Relaxed structures: P63/mmc CuAlO2(10-10) on P4/nmm SrHCl(001)

2 cells of CuAlO2(10-10) on 4 of SrHCl(001), with [1-210] along [110]; the film is strained by +2.3% and +1.9% in the plane and −1.0% along its normal. The learned potential PET-MAD placed the film on the substrate, for up to three pairs of terminations. DFT then relaxed up to 6 Å on each side of the interface, with the rest of the substrate held and the rest of the film rigid, and the same atoms of each slab alone.

The interface (32 Al, 24 Cl, 32 Cu, 24 H, 64 O and 24 Sr atoms), relaxed in r2SCAN+rVV10:
200
Lattice="4.0846 4.0846 0 -8.1691 8.1691 0 0 0 53.76" pbc="T T F"
Cl -2.04 4.09 7.053
Cl 2.045 4.09 7.053
Cl -6.124 8.174 7.053
Cl -2.04 8.174 7.053
Sr 0.003 2.046 8.166
Sr -4.081 6.13 8.166
Sr 0.003 6.13 8.166
Sr -4.081 10.215 8.166
H 0.001 0.001 9.57
H -2.044 2.044 9.569
H 2.04 2.044 9.569
H -4.084 4.086 9.57
H 0.001 4.086 9.57
H -6.129 6.129 9.569
H -2.044 6.129 9.569
H -4.084 8.17 9.57
Sr -2.043 4.087 10.965
Sr 2.041 4.087 10.965
Sr -6.128 8.171 10.965
Sr -2.043 8.171 10.965
Cl 0 2.042 12.017
Cl -4.085 6.127 12.017
Cl 0 6.127 12.017
Cl -4.085 10.211 12.017
Cl -2.042 4.085 14.073
Cl 2.042 4.085 14.073
Cl -6.127 8.169 14.073
Cl -2.042 8.169 14.073
Sr 0 2.042 15.108
Sr -4.085 6.127 15.108
Sr 0 6.127 15.108
Sr -4.085 10.211 15.108
H 0 0 16.516
H -2.042 2.042 16.516
H 2.042 2.042 16.516
H -4.085 4.085 16.516
H 0 4.085 16.516
H -6.127 6.127 16.516
H -2.042 6.127 16.516
H -4.085 8.169 16.516
Sr -2.042 4.085 17.925
Sr 2.042 4.085 17.925
Sr -6.127 8.169 17.925
Sr -2.042 8.169 17.925
Cl 0 2.042 18.959
Cl -4.085 6.127 18.959
Cl 0 6.127 18.959
Cl -4.085 10.211 18.959
Cl -2.042 4.085 21.016
Cl 2.042 4.085 21.016
Cl -6.127 8.169 21.016
Cl -2.042 8.169 21.016
Sr -0.007 2.049 22
Sr 0 6.127 22.024
Sr -4.082 6.125 22.084
Sr -4.087 10.214 22.086
H -0.019 0.085 23.409
H 1.957 2.061 23.409
H -4.073 8.163 23.39
H -2.036 10.2 23.39
H -2.043 2.061 23.485
H -0.019 4.085 23.485
H -1.972 6.103 23.494
H 0.024 8.099 23.494
Sr 2.047 4.08 24.797
Sr -6.149 8.191 24.823
Sr -2.028 4.07 24.89
Sr -2.045 8.171 24.857
Cl -4.121 10.247 25.534
Cl -4.142 6.183 25.646
Cl 0.04 2 26.169
Cl 0.153 5.971 26.186
O -4.364 4.364 28.162
Cu -5.684 5.693 28.203
O -2.326 6.403 28.163
O -6.998 7.027 28.165
Cu -3.654 7.723 28.202
O -4.989 9.037 28.165
Al -0.701 6.824 28.888
Al -4.497 10.62 28.936
Al -2.793 4.833 28.957
Al -6.577 8.615 28.951
O 1.798 2.288 29.629
O -2.954 2.961 29.621
O 3.836 4.326 29.629
O -0.922 4.993 29.622
Cu -1.599 1.605 29.733
Cu 0.434 3.638 29.734
O -3.328 5.368 30.614
Cu -4.671 6.711 30.617
O -1.267 7.392 30.574
O -6.013 8.052 30.611
Cu -2.612 8.736 30.589
O -3.96 10.084 30.603
Al -1.578 5.669 31.34
Al 0.455 7.702 31.339
Al -5.707 9.79 31.346
Al -3.666 11.831 31.346
O 0.751 1.289 32.145
Cu -0.584 2.624 32.139
O 2.798 3.327 32.142
O -1.92 3.959 32.14
Cu 1.462 4.662 32.137
O 0.128 5.997 32.142
O -2.289 6.375 32.969
Cu -3.642 7.73 32.966
O -0.249 8.414 32.967
O -5 9.082 32.97
Cu -1.605 9.766 32.965
O -2.958 11.123 32.97
Al -2.625 4.665 33.774
Al -0.583 6.707 33.774
Al -6.71 8.749 33.775
Al -4.667 10.791 33.775
O -0.256 0.263 34.585
Cu -1.603 1.603 34.587
O 1.786 2.305 34.585
Cu 0.44 3.645 34.587
O -0.908 4.984 34.585
O 1.134 7.026 34.585
O -3.319 5.368 35.393
Cu -4.666 6.709 35.393
O -1.277 7.41 35.393
O -6.014 8.047 35.394
Cu -2.624 8.751 35.393
O -3.971 10.089 35.394
Al -1.604 5.686 36.203
Al 0.438 7.728 36.203
Al -5.689 9.77 36.204
Al -3.646 11.812 36.204
O 0.765 1.284 37.013
Cu -0.582 2.624 37.015
O 2.807 3.326 37.013
O -1.929 3.962 37.014
Cu 1.461 4.667 37.015
O 0.113 6.005 37.014
O -4.34 4.347 37.821
Cu -5.687 5.688 37.821
O -2.298 6.389 37.821
Cu -3.645 7.73 37.821
O -4.992 9.068 37.822
O -2.95 11.111 37.822
Al -2.625 4.665 38.631
Al -0.583 6.707 38.631
Al -6.71 8.749 38.632
Al -4.667 10.791 38.632
O -0.256 0.263 39.442
Cu -1.603 1.603 39.444
O 1.786 2.305 39.442
Cu 0.44 3.645 39.444
O -0.908 4.984 39.442
O 1.134 7.026 39.442
O -3.319 5.368 40.25
Cu -4.666 6.709 40.25
O -1.277 7.41 40.25
Cu -2.624 8.751 40.25
O -6.014 8.047 40.251
O -3.971 10.089 40.251
Al -1.604 5.686 41.059
Al 0.438 7.728 41.059
Al -5.689 9.77 41.061
Al -3.646 11.812 41.061
O 0.773 1.268 41.867
Cu -0.581 2.624 41.871
O 2.815 3.311 41.867
O -1.938 3.977 41.867
Cu 1.461 4.667 41.871
O 0.104 6.019 41.867
Cu -5.687 5.688 42.705
O -2.311 6.393 42.697
Cu -3.644 7.73 42.705
O -0.269 8.435 42.697
O -4.982 9.061 42.698
O -2.94 11.103 42.698
Al -2.645 4.683 43.497
Al -0.603 6.725 43.497
Al -6.693 8.73 43.497
Al -4.651 10.772 43.497
O 1.778 2.301 44.235
Cu 0.438 3.645 44.237
O 3.82 4.343 44.235
O -0.905 4.984 44.237
Cu 2.481 5.687 44.237
O 1.137 7.026 44.237
Cu -4.667 6.708 45.108
Cu -2.625 8.75 45.108
O -3.307 5.349 45.223
O -1.265 7.391 45.223
O -6.027 8.066 45.225
O -3.984 10.108 45.225
Al -1.438 5.519 45.915
Al 0.604 7.561 45.915
Al -5.856 9.938 45.914
Al -3.814 11.98 45.914
O 0.74 1.298 46.697
Cu -0.583 2.623 46.701
O 2.783 3.341 46.697
O -1.908 3.945 46.696
Cu 1.459 4.665 46.701
O 0.134 5.988 46.696

The strained slab of P63/mmc CuAlO2(10-10) alone (32 Al, 32 Cu and 64 O atoms), relaxed in r2SCAN+rVV10:
128
Lattice="4.0846 4.0846 0 -8.1691 8.1691 0 0 0 32" pbc="T T F"
O -2.326 6.407 6.729
Cu -3.65 7.732 6.748
O -0.283 8.45 6.729
O -4.975 9.056 6.73
Cu -1.608 9.774 6.748
O -2.933 11.099 6.729
Al -2.799 4.838 7.515
Al -0.757 6.881 7.514
Al -6.544 8.583 7.515
Al -4.501 10.625 7.515
O 1.794 2.288 8.203
O 3.835 4.33 8.204
O -0.924 5.007 8.202
O 1.117 7.048 8.203
Cu 0.434 3.648 8.335
Cu 2.477 5.69 8.335
O -3.329 5.369 9.186
Cu -4.671 6.711 9.187
O -1.286 7.411 9.186
O -6.014 8.053 9.187
Cu -2.629 8.753 9.187
O -3.971 10.095 9.187
Al -1.587 5.669 9.922
Al 0.455 7.712 9.922
Al -5.713 9.795 9.924
Al -3.671 11.837 9.924
O 0.748 1.292 10.723
Cu -0.586 2.627 10.724
O 2.79 3.335 10.723
O -1.921 3.96 10.723
Cu 1.456 4.669 10.724
O 0.121 6.003 10.722
Cu -3.65 7.732 11.547
Cu -1.607 9.774 11.547
O -2.294 6.377 11.551
O -0.251 8.419 11.551
O -5.006 9.087 11.552
O -2.964 11.129 11.553
Al -2.629 4.669 12.358
Al -0.587 6.711 12.358
Al -6.714 8.753 12.359
Al -4.672 10.795 12.359
O -0.26 0.267 13.169
Cu -1.607 1.607 13.171
O 1.782 2.309 13.169
Cu 0.436 3.649 13.171
O -0.912 4.987 13.169
O 1.13 7.03 13.169
O -3.323 5.372 13.977
Cu -4.67 6.713 13.977
O -1.281 7.414 13.977
O -6.018 8.051 13.978
Cu -2.628 8.755 13.977
O -3.975 10.093 13.978
Al -1.608 5.69 14.787
Al 0.434 7.732 14.787
Al -5.693 9.774 14.788
Al -3.65 11.816 14.788
O 0.761 1.288 15.598
Cu -0.586 2.628 15.599
O 2.803 3.33 15.598
O -1.934 3.966 15.598
Cu 1.457 4.67 15.599
O 0.109 6.009 15.598
O -4.344 4.351 16.406
Cu -5.691 5.691 16.405
O -2.302 6.393 16.406
Cu -3.649 7.734 16.405
O -4.997 9.072 16.407
O -2.954 11.114 16.407
Al -2.629 4.669 17.215
Al -0.587 6.711 17.215
Al -6.714 8.753 17.216
Al -4.672 10.795 17.216
O -0.26 0.267 18.026
Cu -1.607 1.607 18.028
O 1.782 2.309 18.026
Cu 0.436 3.649 18.028
O -0.912 4.987 18.026
O 1.13 7.03 18.026
O -3.323 5.372 18.834
Cu -4.67 6.713 18.834
O -1.281 7.414 18.834
O -6.018 8.051 18.835
Cu -2.628 8.755 18.834
O -3.975 10.093 18.835
Al -1.608 5.69 19.644
Al 0.434 7.732 19.644
Al -5.693 9.774 19.645
Al -3.65 11.816 19.645
O 0.769 1.272 20.451
Cu -0.585 2.628 20.455
O 2.811 3.314 20.451
O -1.942 3.981 20.451
Cu 1.457 4.67 20.455
O 0.1 6.023 20.451
Cu -5.691 5.691 21.289
O -2.315 6.396 21.281
Cu -3.648 7.734 21.289
O -0.273 8.439 21.281
O -4.986 9.065 21.282
O -2.944 11.107 21.282
Al -2.649 4.686 22.081
Al -0.607 6.729 22.081
Al -6.697 8.733 22.081
Al -4.655 10.776 22.081
O 1.774 2.305 22.82
Cu 0.434 3.649 22.821
O 3.816 4.347 22.82
O -0.909 4.988 22.821
Cu 2.477 5.691 22.821
O 1.133 7.03 22.821
Cu -4.671 6.712 23.692
Cu -2.629 8.754 23.692
O -3.312 5.353 23.808
O -1.269 7.395 23.808
O -6.031 8.07 23.809
O -3.989 10.112 23.809
Al -1.442 5.523 24.499
Al 0.6 7.565 24.499
Al -5.86 9.941 24.498
Al -3.818 11.984 24.498
O 0.736 1.302 25.281
Cu -0.587 2.627 25.285
O 2.779 3.344 25.281
O -1.912 3.949 25.28
Cu 1.455 4.669 25.285
O 0.13 5.991 25.28
